Relaxed surfaces of EuPd3O4 (Pm-3n)

Miller indices refer to the conventional cell with roughly a = 5.9 Å. A slab's termination, or an adsorbate's site, needn't be the most stable one. Unless it was free, the lattice is the bulk crystal's, which may come from another functional.

A (211) slab (8 Eu, 32 O and 24 Pd atoms, net moment 49.5 μB), relaxed in RPBE:
64
Lattice="8.4214 0 0 0 10.3141 0 0 0 25.1842" pbc="T T F"
O 2.073 2.629 7.937
O 6.348 7.786 7.937
Pd 3.259 4.163 8.443
Pd 5.163 9.32 8.443
O 4.199 0.755 9.017
O 0.03 0.858 8.959
Pd 2.125 0.878 8.976
Eu 0.123 3.419 8.997
O 4.222 5.912 9.017
Pd 6.296 6.035 8.976
O 8.392 6.015 8.959
Eu 8.298 8.576 8.997
Pd 5.268 2.484 9.436
Pd 3.153 7.641 9.436
O 6.33 4.211 10.045
O 2.091 9.368 10.045
O 2.069 4.306 10.259
O 6.353 9.463 10.259
Pd 7.392 0.887 10.746
Pd 1.03 6.044 10.746
O 0.015 2.592 11.33
Eu 4.243 5.146 11.34
O 8.406 7.749 11.33
Eu 4.179 10.303 11.34
Pd 2.109 2.575 11.463
O 4.171 2.569 11.508
O 4.25 7.726 11.508
Pd 6.312 7.732 11.463
Pd 7.388 4.286 11.919
Pd 1.034 9.443 11.919
O 2.097 0.813 12.613
O 6.308 0.906 12.572
O 6.324 5.97 12.613
O 2.114 6.063 12.572
Pd 5.244 2.59 13.265
Pd 3.177 7.747 13.265
O 0.04 4.307 13.676
Pd 2.102 4.301 13.721
Pd 6.32 9.458 13.721
O 8.382 9.464 13.676
Eu 8.389 1.73 13.845
Eu 0.032 6.887 13.845
O 4.196 4.284 13.854
O 4.226 9.441 13.854
Pd 3.181 0.832 14.438
Pd 5.241 5.989 14.438
O 2.142 2.57 14.926
O 6.279 7.727 14.926
O 6.302 2.665 15.139
O 2.119 7.822 15.139
Pd 7.364 4.392 15.748
Pd 1.057 9.55 15.748
Pd 6.336 0.841 16.209
O 4.24 0.861 16.225
O 8.41 0.964 16.167
Eu 4.088 3.457 16.187
Pd 2.086 5.998 16.209
O 4.181 6.018 16.225
O 0.011 6.121 16.167
Eu 4.334 8.614 16.187
Pd 0.952 2.714 16.742
Pd 7.47 7.871 16.742
O 2.137 4.247 17.247
O 6.284 9.404 17.247

A (211) slab with H added as an adsorbate (8 Eu, 1 H, 32 O and 24 Pd atoms, net moment 49.7 μB), relaxed in RPBE with the first 34 atoms held:
65
Lattice="8.4214 0 0 0 10.3141 0 0 0 25.1842" pbc="T T F"
O 2.073 2.629 6.687
O 6.348 7.786 6.687
Pd 3.259 4.163 7.193
Pd 5.163 9.32 7.193
O 0.03 0.858 7.709
Pd 2.125 0.878 7.726
Eu 0.123 3.419 7.747
Pd 6.296 6.035 7.726
O 8.392 6.015 7.709
Eu 8.298 8.576 7.747
O 4.199 0.755 7.767
O 4.222 5.912 7.767
Pd 5.268 2.484 8.186
Pd 3.153 7.641 8.186
O 6.33 4.211 8.795
O 2.091 9.368 8.795
O 2.069 4.306 9.009
O 6.353 9.463 9.009
Pd 7.392 0.887 9.496
Pd 1.03 6.044 9.496
O 0.015 2.592 10.08
Eu 4.243 5.146 10.09
O 8.406 7.749 10.08
Eu 4.179 10.303 10.09
Pd 2.109 2.575 10.213
Pd 6.312 7.732 10.213
O 4.171 2.569 10.258
O 4.25 7.726 10.258
Pd 7.388 4.286 10.669
Pd 1.034 9.443 10.669
O 6.308 0.906 11.322
O 2.114 6.063 11.322
O 2.097 0.813 11.363
O 6.324 5.97 11.363
Pd 5.252 2.591 12.008
Pd 3.179 7.744 12.007
O 0.04 4.306 12.43
O 8.377 9.462 12.424
Pd 2.104 4.298 12.48
Pd 6.316 9.461 12.47
Eu 8.406 1.743 12.608
O 4.2 4.285 12.604
Eu 0.017 6.881 12.593
O 4.218 9.446 12.602
Pd 3.174 0.848 13.185
Pd 5.236 5.997 13.189
O 2.147 2.589 13.707
O 6.276 7.73 13.674
O 6.307 2.662 13.893
O 2.109 7.812 13.869
Pd 7.381 4.38 14.533
Pd 1.043 9.522 14.522
O 8.379 0.911 14.92
Eu 4.128 3.416 14.887
O 0.02 6.135 14.945
Eu 4.334 8.622 14.925
Pd 6.316 0.831 14.971
O 4.226 0.879 14.98
O 4.169 6.034 14.985
Pd 2.087 6.063 14.978
Pd 7.462 7.872 15.515
Pd 0.831 2.598 15.615
O 6.261 9.4 16.022
O 2.093 4.256 16.19
H 1.861 4.568 17.078

A (211) slab with CO added as an adsorbate (1 C, 8 Eu, 33 O and 24 Pd atoms, net moment 49.9 μB), relaxed in RPBE with the first 34 atoms held:
66
Lattice="8.4214 0 0 0 10.3141 0 0 0 25.1842" pbc="T T F"
O 2.073 2.629 6.687
O 6.348 7.786 6.687
Pd 3.259 4.163 7.193
Pd 5.163 9.32 7.193
O 0.03 0.858 7.709
Pd 2.125 0.878 7.726
Eu 0.123 3.419 7.747
Pd 6.296 6.035 7.726
O 8.392 6.015 7.709
Eu 8.298 8.576 7.747
O 4.199 0.755 7.767
O 4.222 5.912 7.767
Pd 5.268 2.484 8.186
Pd 3.153 7.641 8.186
O 6.33 4.211 8.795
O 2.091 9.368 8.795
O 2.069 4.306 9.009
O 6.353 9.463 9.009
Pd 7.392 0.887 9.496
Pd 1.03 6.044 9.496
O 0.015 2.592 10.08
Eu 4.243 5.146 10.09
O 8.406 7.749 10.08
Eu 4.179 10.303 10.09
Pd 2.109 2.575 10.213
Pd 6.312 7.732 10.213
O 4.171 2.569 10.258
O 4.25 7.726 10.258
Pd 7.388 4.286 10.669
Pd 1.034 9.443 10.669
O 6.308 0.906 11.322
O 2.114 6.063 11.322
O 2.097 0.813 11.363
O 6.324 5.97 11.363
Pd 5.237 2.587 12.016
Pd 3.179 7.753 12.012
O 0.026 4.325 12.428
O 8.383 9.472 12.424
Pd 2.103 4.301 12.489
Pd 6.323 9.461 12.468
Eu 8.401 1.749 12.6
O 4.188 4.285 12.611
Eu 0.044 6.899 12.575
O 4.228 9.441 12.603
Pd 3.187 0.83 13.186
Pd 5.244 5.997 13.184
O 2.178 2.548 13.718
O 6.295 7.73 13.673
O 6.287 2.642 13.881
O 2.137 7.852 13.886
Pd 1.059 9.571 14.496
Pd 7.386 4.383 14.592
Pd 6.317 0.815 14.934
O 8.391 0.965 14.914
Eu 4.099 3.458 14.948
O 0.049 6.176 14.898
Eu 4.332 8.609 14.941
O 4.233 0.847 14.971
Pd 2.107 6.038 14.961
O 4.198 6.044 14.968
Pd 0.884 2.78 15.533
Pd 7.488 7.899 15.489
O 2.179 4.298 15.978
O 6.277 9.4 15.995
C 7.732 3.603 16.448
O 7.187 3.682 17.487

A (211) slab with CO added as an adsorbate (1 C, 8 Eu, 33 O and 24 Pd atoms, net moment 49.9 μB), relaxed in RPBE with the first 34 atoms held:
66
Lattice="8.4214 0 0 0 10.3141 0 0 0 25.1842" pbc="T T F"
O 2.073 2.629 6.687
O 6.348 7.786 6.687
Pd 3.259 4.163 7.193
Pd 5.163 9.32 7.193
O 0.03 0.858 7.709
Pd 2.125 0.878 7.726
Eu 0.123 3.419 7.747
Pd 6.296 6.035 7.726
O 8.392 6.015 7.709
Eu 8.298 8.576 7.747
O 4.199 0.755 7.767
O 4.222 5.912 7.767
Pd 5.268 2.484 8.186
Pd 3.153 7.641 8.186
O 6.33 4.211 8.795
O 2.091 9.368 8.795
O 2.069 4.306 9.009
O 6.353 9.463 9.009
Pd 7.392 0.887 9.496
Pd 1.03 6.044 9.496
O 0.015 2.592 10.08
Eu 4.243 5.146 10.09
O 8.406 7.749 10.08
Eu 4.179 10.303 10.09
Pd 2.109 2.575 10.213
Pd 6.312 7.732 10.213
O 4.171 2.569 10.258
O 4.25 7.726 10.258
Pd 7.388 4.286 10.669
Pd 1.034 9.443 10.669
O 6.308 0.906 11.322
O 2.114 6.063 11.322
O 2.097 0.813 11.363
O 6.324 5.97 11.363
Pd 5.245 2.59 12.011
Pd 3.18 7.75 12.015
O 0.034 4.31 12.442
O 8.382 9.461 12.42
Pd 2.092 4.309 12.5
Pd 6.318 9.464 12.467
Eu 8.395 1.719 12.565
O 4.192 4.286 12.604
Eu 0.035 6.898 12.589
O 4.221 9.458 12.606
Pd 3.171 0.83 13.214
Pd 5.244 6.001 13.176
O 6.287 7.736 13.664
O 2.107 2.575 13.768
O 6.336 2.661 13.866
O 2.142 7.813 13.889
Pd 7.375 4.419 14.463
Pd 1.09 9.524 14.5
Pd 6.357 0.837 14.946
O 0.032 0.938 14.888
Eu 4.167 3.466 14.915
O 0.046 6.134 14.909
Eu 4.357 8.615 14.941
O 4.265 0.866 14.978
Pd 2.118 6 14.955
O 4.207 6.041 14.969
Pd 7.506 7.885 15.489
Pd 1.04 2.669 15.576
O 2.273 4.261 16.009
O 6.311 9.411 15.999
C 0.135 2.841 17.216
O 8.046 2.97 18.239

A (211) slab with CO added as an adsorbate (1 C, 8 Eu, 33 O and 24 Pd atoms, net moment 49.9 μB), relaxed in RPBE with the first 34 atoms held:
66
Lattice="8.4214 0 0 0 10.3141 0 0 0 25.1842" pbc="T T F"
O 2.073 2.629 6.687
O 6.348 7.786 6.687
Pd 3.259 4.163 7.193
Pd 5.163 9.32 7.193
O 0.03 0.858 7.709
Pd 2.125 0.878 7.726
Eu 0.123 3.419 7.747
Pd 6.296 6.035 7.726
O 8.392 6.015 7.709
Eu 8.298 8.576 7.747
O 4.199 0.755 7.767
O 4.222 5.912 7.767
Pd 5.268 2.484 8.186
Pd 3.153 7.641 8.186
O 6.33 4.211 8.795
O 2.091 9.368 8.795
O 2.069 4.306 9.009
O 6.353 9.463 9.009
Pd 7.392 0.887 9.496
Pd 1.03 6.044 9.496
O 0.015 2.592 10.08
Eu 4.243 5.146 10.09
O 8.406 7.749 10.08
Eu 4.179 10.303 10.09
Pd 2.109 2.575 10.213
Pd 6.312 7.732 10.213
O 4.171 2.569 10.258
O 4.25 7.726 10.258
Pd 7.388 4.286 10.669
Pd 1.034 9.443 10.669
O 6.308 0.906 11.322
O 2.114 6.063 11.322
O 2.097 0.813 11.363
O 6.324 5.97 11.363
Pd 5.24 2.594 12.019
Pd 3.174 7.753 11.99
O 8.37 9.445 12.403
O 0.034 4.306 12.458
Pd 2.091 4.312 12.524
Pd 6.303 9.464 12.46
Eu 8.39 1.744 12.593
O 4.189 4.289 12.633
Eu 0.013 6.861 12.586
O 4.196 9.469 12.602
Pd 3.141 0.854 13.226
Pd 5.24 6.014 13.173
O 6.279 7.74 13.652
O 2.105 2.616 13.835
O 2.1 7.797 13.809
O 6.301 2.66 13.902
Pd 0.994 9.453 14.421
Pd 7.426 4.39 14.519
O 8.329 0.792 14.799
Pd 6.294 0.784 14.931
Eu 4.147 3.422 14.918
Eu 4.332 8.63 14.932
O 4.205 0.895 15.009
O 0.074 6.14 14.952
Pd 2.167 6.141 15.012
O 4.228 6.113 14.964
Pd 7.465 7.84 15.508
Pd 0.871 2.489 15.701
O 6.251 9.365 15.998
O 2.502 4.684 16.6
C 1.544 3.865 16.873
O 0.895 3.634 17.894

A (211) slab with OH added as an adsorbate (8 Eu, 1 H, 33 O and 24 Pd atoms, net moment 49.9 μB), relaxed in RPBE with the first 34 atoms held:
66
Lattice="8.4214 0 0 0 10.3141 0 0 0 25.1842" pbc="T T F"
O 2.073 2.629 6.687
O 6.348 7.786 6.687
Pd 3.259 4.163 7.193
Pd 5.163 9.32 7.193
O 0.03 0.858 7.709
Pd 2.125 0.878 7.726
Eu 0.123 3.419 7.747
Pd 6.296 6.035 7.726
O 8.392 6.015 7.709
Eu 8.298 8.576 7.747
O 4.199 0.755 7.767
O 4.222 5.912 7.767
Pd 5.268 2.484 8.186
Pd 3.153 7.641 8.186
O 6.33 4.211 8.795
O 2.091 9.368 8.795
O 2.069 4.306 9.009
O 6.353 9.463 9.009
Pd 7.392 0.887 9.496
Pd 1.03 6.044 9.496
O 0.015 2.592 10.08
Eu 4.243 5.146 10.09
O 8.406 7.749 10.08
Eu 4.179 10.303 10.09
Pd 2.109 2.575 10.213
Pd 6.312 7.732 10.213
O 4.171 2.569 10.258
O 4.25 7.726 10.258
Pd 7.388 4.286 10.669
Pd 1.034 9.443 10.669
O 6.308 0.906 11.322
O 2.114 6.063 11.322
O 2.097 0.813 11.363
O 6.324 5.97 11.363
Pd 5.248 2.596 12.008
Pd 3.169 7.744 11.997
O 0.037 4.305 12.424
Pd 2.1 4.304 12.467
Pd 6.302 9.464 12.526
O 8.404 9.479 12.518
Eu 8.378 1.751 12.569
O 4.189 4.29 12.595
Eu 8.41 6.85 12.573
O 4.219 9.436 12.612
Pd 3.205 0.856 13.158
Pd 5.214 5.999 13.193
O 2.143 2.571 13.662
O 6.259 7.721 13.691
O 2.034 7.762 13.781
O 6.299 2.662 13.877
Pd 0.989 9.486 14.37
Pd 7.329 4.384 14.497
Pd 6.322 0.839 14.944
O 4.252 0.922 14.949
O 8.394 0.938 14.86
Eu 4.078 3.476 14.929
Pd 2.029 5.981 14.929
O 8.368 6.107 14.917
O 4.119 6.029 14.955
Eu 4.17 8.691 15.039
Pd 0.944 2.705 15.459
Pd 7.356 7.838 15.482
O 2.1 4.243 15.985
O 6.219 9.403 15.986
O 2.046 9.277 16.122
H 1.893 10.077 16.651

A (211) slab with O2H added as an adsorbate (8 Eu, 1 H, 34 O and 24 Pd atoms, net moment 50.1 μB), relaxed in RPBE with the first 34 atoms held:
67
Lattice="8.4214 0 0 0 10.3141 0 0 0 25.1842" pbc="T T F"
O 2.073 2.629 6.687
O 6.348 7.786 6.687
Pd 3.259 4.163 7.193
Pd 5.163 9.32 7.193
O 0.03 0.858 7.709
Pd 2.125 0.878 7.726
Eu 0.123 3.419 7.747
Pd 6.296 6.035 7.726
O 8.392 6.015 7.709
Eu 8.298 8.576 7.747
O 4.199 0.755 7.767
O 4.222 5.912 7.767
Pd 5.268 2.484 8.186
Pd 3.153 7.641 8.186
O 6.33 4.211 8.795
O 2.091 9.368 8.795
O 2.069 4.306 9.009
O 6.353 9.463 9.009
Pd 7.392 0.887 9.496
Pd 1.03 6.044 9.496
O 0.015 2.592 10.08
Eu 4.243 5.146 10.09
O 8.406 7.749 10.08
Eu 4.179 10.303 10.09
Pd 2.109 2.575 10.213
Pd 6.312 7.732 10.213
O 4.171 2.569 10.258
O 4.25 7.726 10.258
Pd 7.388 4.286 10.669
Pd 1.034 9.443 10.669
O 6.308 0.906 11.322
O 2.114 6.063 11.322
O 2.097 0.813 11.363
O 6.324 5.97 11.363
Pd 5.237 2.594 12.011
Pd 3.176 7.743 12.003
O 0.036 4.306 12.42
Pd 2.099 4.303 12.466
Pd 6.307 9.468 12.545
O 8.413 9.494 12.489
Eu 8.367 1.769 12.557
O 4.186 4.29 12.6
Eu 8.418 6.85 12.557
O 4.225 9.427 12.632
Pd 3.188 0.841 13.171
Pd 5.219 5.981 13.216
O 2.13 2.566 13.66
O 6.228 7.718 13.774
O 2.05 7.776 13.794
O 6.254 2.671 13.891
Pd 0.948 9.513 14.356
Pd 7.315 4.38 14.494
O 8.343 0.976 14.835
Eu 4.052 3.453 14.941
Pd 2.035 5.973 14.919
O 8.384 6.102 14.879
Pd 6.286 0.846 14.953
O 4.206 0.877 14.976
O 4.122 6.005 14.975
Eu 4.19 8.644 15.037
Pd 0.907 2.717 15.456
Pd 7.416 7.858 15.462
O 2.082 4.239 15.983
O 6.232 9.41 16.005
O 1.658 9.282 16.239
O 0.563 8.534 16.965
H 0.044 9.301 17.296

A (211) slab with O2H added as an adsorbate (8 Eu, 1 H, 34 O and 24 Pd atoms, net moment 49.8 μB), relaxed in RPBE with the first 34 atoms held:
67
Lattice="8.4214 0 0 0 10.3141 0 0 0 25.1842" pbc="T T F"
O 2.073 2.629 6.687
O 6.348 7.786 6.687
Pd 3.259 4.163 7.193
Pd 5.163 9.32 7.193
O 0.03 0.858 7.709
Pd 2.125 0.878 7.726
Eu 0.123 3.419 7.747
Pd 6.296 6.035 7.726
O 8.392 6.015 7.709
Eu 8.298 8.576 7.747
O 4.199 0.755 7.767
O 4.222 5.912 7.767
Pd 5.268 2.484 8.186
Pd 3.153 7.641 8.186
O 6.33 4.211 8.795
O 2.091 9.368 8.795
O 2.069 4.306 9.009
O 6.353 9.463 9.009
Pd 7.392 0.887 9.496
Pd 1.03 6.044 9.496
O 0.015 2.592 10.08
Eu 4.243 5.146 10.09
O 8.406 7.749 10.08
Eu 4.179 10.303 10.09
Pd 2.109 2.575 10.213
Pd 6.312 7.732 10.213
O 4.171 2.569 10.258
O 4.25 7.726 10.258
Pd 7.388 4.286 10.669
Pd 1.034 9.443 10.669
O 6.308 0.906 11.322
O 2.114 6.063 11.322
O 2.097 0.813 11.363
O 6.324 5.97 11.363
Pd 5.25 2.586 12
Pd 3.179 7.749 12.011
O 8.386 9.463 12.425
O 0.02 4.316 12.515
Pd 2.116 4.307 12.521
Pd 6.325 9.459 12.465
Eu 8.419 1.701 12.575
O 4.203 4.279 12.622
Eu 0.049 6.911 12.566
O 4.234 9.445 12.589
Pd 3.197 0.833 13.184
Pd 5.236 6.011 13.167
O 2.149 2.556 13.684
O 6.292 7.732 13.663
O 6.372 2.608 13.802
O 2.14 7.821 13.892
Pd 7.419 4.358 14.395
Pd 1.085 9.534 14.499
O 0.057 6.113 14.839
Pd 6.391 0.817 14.938
O 0.043 0.947 14.916
Eu 4.349 8.655 14.927
O 4.29 0.863 14.957
Eu 4.197 3.426 14.995
Pd 2.112 5.996 14.96
O 4.204 6.085 14.986
Pd 1.044 2.683 15.483
Pd 7.499 7.848 15.477
O 2.2 4.236 15.974
O 6.33 9.387 15.985
O 6.33 4.191 16.11
H 5.316 5.797 16.256
O 6.068 5.431 16.818
